Relaxed point defects in Ca5Sn2As6 (Pbam)

Each is one defect in a periodic cell, named by the atoms that it adds and removes. Nearby atoms may have rearranged, and its site needn't be the most stable one. Unless it was free, the lattice is the bulk crystal's, which may come from another functional.

Ca in place of one Sn atom (As36Ca31Sn11, charge -2), relaxed in r2SCAN+rVV10:
78
Lattice="-11.8062 0 0 0 0 -12.3708 0 -13.5768 0" pbc="T T T"
Ca -11.763 -13.572 -12.367
As -1.491 -10.839 -12.367
Ca -1.503 -7.668 -12.368
Ca -7.433 -12.683 -12.33
Ca -10.35 -10.292 -12.3
Ca -4.402 -0.925 -12.308
As -9.786 -12.363 -10.31
Sn -2.542 -12.144 -10.311
As -5.123 -11.956 -10.31
Sn -8.403 -8.226 -10.309
As -10.986 -8.117 -10.308
As -3.901 -7.863 -10.308
As -7.85 -5.673 -10.311
Sn -3.401 -5.286 -10.313
As -0.825 -5.294 -10.313
As -6.501 -1.602 -10.31
Ca -9.288 -1.52 -10.308
As -1.95 -1.107 -10.308
Ca -11.763 -13.571 -8.25
Ca -7.434 -12.681 -8.296
As -1.491 -10.838 -8.26
Ca -10.35 -10.288 -8.317
Ca -4.403 -0.923 -8.307
Ca -4.435 -10.024 -8.241
As -7.373 -9.527 -8.249
Ca -1.504 -7.67 -8.242
Ca -5.9 -6.782 -8.248
Ca -10.28 -5.831 -8.221
As -4.419 -4.043 -8.223
Ca -7.344 -3.514 -8.232
Ca -1.414 -3.272 -8.207
As -10.343 -2.812 -8.096
As -9.801 -12.47 -6.185
Sn -2.537 -12.127 -6.199
As -5.117 -12.045 -6.195
As -10.996 -8.29 -6.184
Sn -8.416 -8.265 -6.189
As -3.936 -7.913 -6.177
As -7.891 -5.706 -6.178
Sn -3.412 -5.351 -6.173
As -0.847 -5.349 -6.159
Sn -9.303 -1.482 -6.177
As -6.705 -1.514 -6.165
As -2.009 -1.099 -6.178
Ca -7.45 -12.713 -4.127
As -1.493 -10.844 -4.133
Ca -10.357 -10.33 -4.126
Ca -4.458 -10.064 -4.122
As -7.395 -9.554 -4.122
Ca -1.534 -7.694 -4.122
Ca -5.916 -6.805 -4.124
Ca -10.309 -5.899 -4.129
As -4.445 -4.052 -4.122
Ca -7.383 -3.53 -4.124
Ca -1.461 -3.269 -4.129
As -10.327 -2.731 -4.12
Ca -4.415 -0.895 -4.12
Ca -11.795 -0.005 -4.127
As -9.809 -12.471 -2.067
As -5.11 -12.054 -2.053
Sn -2.531 -12.128 -2.059
As -11.003 -8.296 -2.059
Sn -8.422 -8.262 -2.06
As -3.932 -7.914 -2.069
As -7.892 -5.705 -2.073
Sn -3.406 -5.353 -2.078
As -0.842 -5.333 -2.099
Sn -9.311 -1.482 -2.063
As -6.712 -1.506 -2.085
As -2.004 -1.101 -2.069
As -10.347 -2.813 -0.143
Ca -4.434 -10.025 -0.006
As -7.375 -9.525 -0.003
Ca -5.899 -6.781 -0.001
Ca -10.28 -5.83 -0.034
As -4.42 -4.043 -0.03
Ca -7.346 -3.511 -0.018
Ca -1.415 -3.271 -0.044

Sn in place of one Ca atom (As36Ca29Sn13, charge +2), relaxed in r2SCAN+rVV10:
78
Lattice="-11.8062 0 0 0 0 -12.3708 0 -13.5768 0" pbc="T T T"
Ca -4.492 -10.043 -12.367
As -7.505 -9.545 -12.369
Ca -10.294 -5.869 -12.369
As -4.368 -4.077 -12.369
Sn -10.465 -10.465 -12.341
As -11.063 -8.54 -10.471
As -9.802 -12.428 -10.325
As -5.086 -12.055 -10.307
Sn -2.511 -12.128 -10.297
Sn -8.464 -8.212 -10.311
As -3.924 -7.898 -10.318
As -7.975 -5.672 -10.298
Sn -3.331 -5.368 -10.303
As -0.714 -5.329 -10.289
Sn -9.276 -1.464 -10.331
As -6.702 -1.492 -10.317
As -1.98 -1.108 -10.315
As -7.412 -9.505 -8.268
Ca -5.907 -6.777 -8.26
As -4.392 -4.05 -8.278
Ca -7.334 -3.511 -8.255
Ca -4.372 -0.894 -8.25
Ca -0.018 -13.571 -8.238
Ca -7.366 -12.666 -8.232
As -1.478 -10.838 -8.242
Ca -10.346 -10.319 -8.194
Ca -4.45 -10.031 -8.247
Ca -1.545 -7.716 -8.226
Ca -10.284 -5.76 -8.155
Ca -1.444 -3.255 -8.245
As -10.316 -2.694 -8.237
As -9.775 -12.477 -6.193
Sn -2.539 -12.125 -6.193
As -5.118 -12.032 -6.191
As -10.999 -8.243 -6.181
Sn -8.404 -8.217 -6.182
As -3.923 -7.877 -6.184
As -7.871 -5.657 -6.19
Sn -3.4 -5.319 -6.186
As -0.813 -5.292 -6.186
As -6.66 -1.526 -6.185
Sn -9.235 -1.442 -6.186
As -2.008 -1.106 -6.185
Ca -10.349 -10.324 -4.18
Ca -10.28 -5.745 -4.228
Ca -0.013 -13.574 -4.137
Ca -7.363 -12.673 -4.13
As -1.484 -10.843 -4.147
Ca -4.456 -10.037 -4.125
As -7.411 -9.511 -4.107
Ca -1.554 -7.729 -4.143
Ca -5.91 -6.78 -4.111
As -4.389 -4.052 -4.089
Ca -7.333 -3.515 -4.121
Ca -1.44 -3.261 -4.125
As -10.309 -2.691 -4.13
Ca -4.371 -0.895 -4.124
As -9.812 -12.432 -2.055
As -5.091 -12.051 -2.058
Sn -2.513 -12.126 -2.083
Sn -8.467 -8.223 -2.061
As -3.927 -7.9 -2.054
As -7.985 -5.68 -2.079
Sn -3.331 -5.371 -2.065
As -0.712 -5.349 -2.082
As -6.694 -1.509 -2.057
As -1.986 -1.105 -2.055
Sn -9.269 -1.452 -2.046
As -11.059 -8.591 -1.873
Ca -7.405 -12.682 -0.003
As -1.488 -10.827 -0.003
Ca -1.562 -7.682 0
Ca -5.917 -6.772 0
Ca -7.352 -3.522 -0.003
Ca -1.425 -3.279 -0.002
As -10.318 -2.741 -0.006
Ca -4.375 -0.888 -0.001
Ca -0.011 -0.02 -0.008

Sn in place of one Ca atom (As36Ca29Sn13, charge +1, atomic moments summing to 0.5 μB), relaxed in r2SCAN+rVV10:
78
Lattice="-11.8062 0 0 0 0 -12.3708 0 -13.5768 0" pbc="T T T"
Sn -10.483 -10.407 -12.353
Ca -1.538 -7.671 -12.369
Ca -10.297 -5.863 -12.37
As -11.057 -8.471 -10.422
As -9.803 -12.479 -10.3
As -5.088 -12.056 -10.313
Sn -2.51 -12.125 -10.297
Sn -8.454 -8.222 -10.314
As -3.91 -7.892 -10.31
As -7.956 -5.676 -10.304
Sn -3.339 -5.354 -10.308
As -0.735 -5.283 -10.29
Sn -9.277 -1.478 -10.301
As -6.695 -1.499 -10.312
As -1.983 -1.103 -10.315
As -7.407 -9.518 -8.269
Ca -5.907 -6.784 -8.26
As -4.401 -4.05 -8.271
Ca -7.342 -3.525 -8.255
Ca -4.379 -0.894 -8.254
Ca -7.386 -12.683 -8.247
As -1.478 -10.838 -8.239
Ca -10.345 -10.33 -8.215
Ca -4.449 -10.038 -8.249
Ca -1.531 -7.708 -8.228
Ca -10.287 -5.81 -8.176
Ca -1.449 -3.255 -8.237
As -10.317 -2.738 -8.222
Ca -0.001 -0.005 -8.242
As -9.779 -12.482 -6.19
Sn -2.54 -12.124 -6.192
As -5.121 -12.03 -6.186
As -10.992 -8.255 -6.181
Sn -8.402 -8.235 -6.184
As -3.927 -7.885 -6.186
As -7.872 -5.676 -6.188
Sn -3.405 -5.325 -6.185
As -0.823 -5.301 -6.186
Sn -9.248 -1.455 -6.186
As -6.669 -1.54 -6.187
As -2.011 -1.103 -6.184
Ca -10.346 -10.335 -4.159
Ca -10.286 -5.789 -4.206
Ca -7.387 -12.686 -4.123
As -1.481 -10.84 -4.148
Ca -4.451 -10.04 -4.121
As -7.406 -9.519 -4.107
Ca -1.538 -7.712 -4.144
Ca -5.909 -6.785 -4.111
As -4.4 -4.051 -4.095
Ca -7.342 -3.525 -4.123
Ca -1.447 -3.256 -4.131
As -10.314 -2.728 -4.141
Ca -4.38 -0.893 -4.118
Ca -11.805 -0.004 -4.133
As -9.808 -12.474 -2.075
As -5.092 -12.057 -2.056
Sn -2.511 -12.123 -2.082
Sn -8.461 -8.228 -2.057
As -3.909 -7.894 -2.06
As -7.966 -5.681 -2.075
Sn -3.335 -5.357 -2.064
As -0.728 -5.297 -2.081
Sn -9.272 -1.465 -2.068
As -6.691 -1.512 -2.063
As -1.984 -1.099 -2.054
As -11.06 -8.505 -1.934
Ca -11.788 -13.56 -0.003
Ca -7.448 -12.66 -0.001
As -1.511 -10.811 -0.004
Ca -4.479 -10.037 0.001
As -7.445 -9.518 0
Ca -5.91 -6.776 -0.001
As -4.376 -4.069 -0.001
Ca -7.348 -3.516 -0.003
Ca -1.425 -3.259 -0.002
As -10.31 -2.738 -0.002
Ca -4.39 -0.883 -0.001

Sn in place of one As atom (As71Ca60Sn25, charge -1), relaxed in r2SCAN+rVV10:
156
Lattice="11.8062 0 12.3708 -11.8062 0 12.3708 11.8062 -13.5768 0" pbc="T T T"
Sn 9.272 -12.118 2.059
As 7.881 -7.899 2.066
As 3.899 -5.695 2.064
Sn 2.522 -1.459 2.06
As 10.323 -10.839 4.123
Ca 7.364 -10.041 4.13
As 4.422 -9.531 4.131
Ca 10.295 -7.681 4.123
Ca 5.897 -6.792 4.127
Ca 1.51 -5.9 4.121
As 7.378 -4.046 4.125
Ca 4.438 -3.541 4.122
As 1.479 -2.748 4.107
Ca 0 -0.003 4.128
As 13.809 -12.484 6.183
As 6.701 -12.054 6.187
Sn 9.283 -12.127 6.186
As 12.601 -8.304 6.185
Sn 3.375 -8.245 6.187
As 7.907 -7.886 6.184
As 3.905 -5.691 6.186
As -0.793 -5.265 6.19
Sn 8.43 -5.327 6.181
Sn 2.523 -1.468 6.172
As 5.109 -1.532 6.177
As -1.991 -1.104 6.192
Ca 4.386 -12.697 8.237
As 10.321 -10.836 8.247
Ca 1.459 -10.334 8.236
Ca 7.365 -10.04 8.241
As 4.423 -9.553 8.232
Ca 5.906 -6.794 8.244
As 7.386 -4.047 8.241
Ca 10.346 -3.254 8.245
As 1.513 -2.709 8.245
Ca -4.395 -0.894 8.248
Ca 16.194 -12.703 8.264
Ca 13.272 -10.323 8.25
Ca 10.298 -7.682 8.252
Ca 1.513 -5.879 8.257
Ca 4.443 -3.532 8.251
Ca -1.442 -3.251 8.263
Ca 7.412 -0.887 8.259
Ca 0.023 -0.001 8.268
As 1.995 -12.48 10.309
As 13.844 -12.439 10.285
Sn 9.26 -12.116 10.303
As 6.674 -12.034 10.306
As 18.501 -12.014 10.311
As 0.803 -8.331 10.3
Sn 3.394 -8.27 10.295
As 12.599 -8.301 10.313
Sn 15.181 -8.253 10.31
As 7.908 -7.893 10.308
As 3.927 -5.723 10.3
Sn -3.399 -5.346 10.296
As -0.822 -5.281 10.318
Sn 8.428 -5.334 10.301
As 11.01 -5.266 10.307
As -6.701 -1.534 10.314
As 5.185 -1.545 10.279
Sn 2.574 -1.444 10.344
As -2.034 -1.086 10.302
As 9.813 -1.097 10.31
Ca 4.379 -12.688 12.368
Ca 16.186 -12.693 12.368
As -1.484 -10.834 12.368
As 10.309 -10.837 12.368
Ca 1.459 -10.33 12.372
Ca 13.266 -10.338 12.371
Ca 7.358 -10.039 12.372
Ca 19.167 -10.032 12.371
As 4.42 -9.551 12.374
As 16.224 -9.533 12.375
Ca -1.525 -7.674 12.377
Ca 10.291 -7.687 12.376
Ca 5.902 -6.798 12.371
Ca 17.693 -6.797 12.371
Ca 1.565 -6.044 12.369
Ca 13.312 -5.906 12.366
As -4.475 -4.075 12.368
As 7.399 -4.055 12.369
Ca -7.384 -3.544 12.372
Ca 4.486 -3.532 12.371
Ca -1.615 -3.26 12.371
Ca 10.34 -3.252 12.37
Sn 1.377 -2.919 12.373
As 13.281 -2.745 12.375
Ca -4.424 -0.876 12.375
Ca 7.394 -0.887 12.374
Ca 0.014 -0.006 12.371
Ca 11.799 -0.001 12.371
As 1.995 -12.479 14.431
Sn 9.262 -12.116 14.433
As 6.675 -12.034 14.435
As 18.501 -12.017 14.43
As 0.803 -8.33 14.445
As 12.598 -8.302 14.432
Sn 15.181 -8.253 14.437
As 7.908 -7.893 14.438
As 3.926 -5.722 14.44
Sn -3.4 -5.346 14.442
As -0.824 -5.283 14.423
Sn 8.428 -5.334 14.436
As 11.01 -5.266 14.433
As -6.702 -1.534 14.431
Sn 2.574 -1.445 14.403
As -2.033 -1.087 14.442
As 9.813 -1.097 14.435
As 13.842 -12.441 14.454
Sn 3.395 -8.271 14.453
As 5.183 -1.541 14.465
Ca 4.386 -12.698 16.499
Ca 16.193 -12.704 16.472
As 10.321 -10.836 16.49
Ca 1.459 -10.333 16.508
Ca 13.272 -10.324 16.492
Ca 7.365 -10.04 16.501
As 4.423 -9.554 16.516
Ca 10.297 -7.682 16.501
Ca 5.906 -6.793 16.499
Ca 1.513 -5.879 16.478
As 7.386 -4.046 16.496
Ca 4.443 -3.531 16.491
Ca -1.442 -3.251 16.478
Ca 10.346 -3.253 16.496
As 1.513 -2.708 16.502
Ca -4.395 -0.894 16.502
Ca 7.413 -0.887 16.492
Ca 0.022 -0.002 16.475
As -0.794 -5.265 18.55
As 13.808 -12.483 18.558
As 6.701 -12.053 18.554
Sn 9.283 -12.127 18.55
As 12.6 -8.305 18.56
Sn 3.375 -8.245 18.561
As 7.907 -7.885 18.56
As 3.905 -5.69 18.554
Sn 8.431 -5.327 18.557
Sn 2.522 -1.467 18.577
As 5.108 -1.531 18.567
As -1.991 -1.105 18.553
As 10.323 -10.839 20.613
Ca 7.365 -10.039 20.612
As 4.423 -9.53 20.616
Ca 10.295 -7.682 20.63
Ca 5.897 -6.792 20.615
Ca 1.51 -5.9 20.611
As 7.379 -4.046 20.611
Ca 4.438 -3.54 20.621
As 1.48 -2.748 20.642
Ca 0 -0.004 20.615
Sn 9.271 -12.119 22.677
As 7.882 -7.899 22.679
As 3.898 -5.695 22.676
Sn 2.522 -1.46 22.689
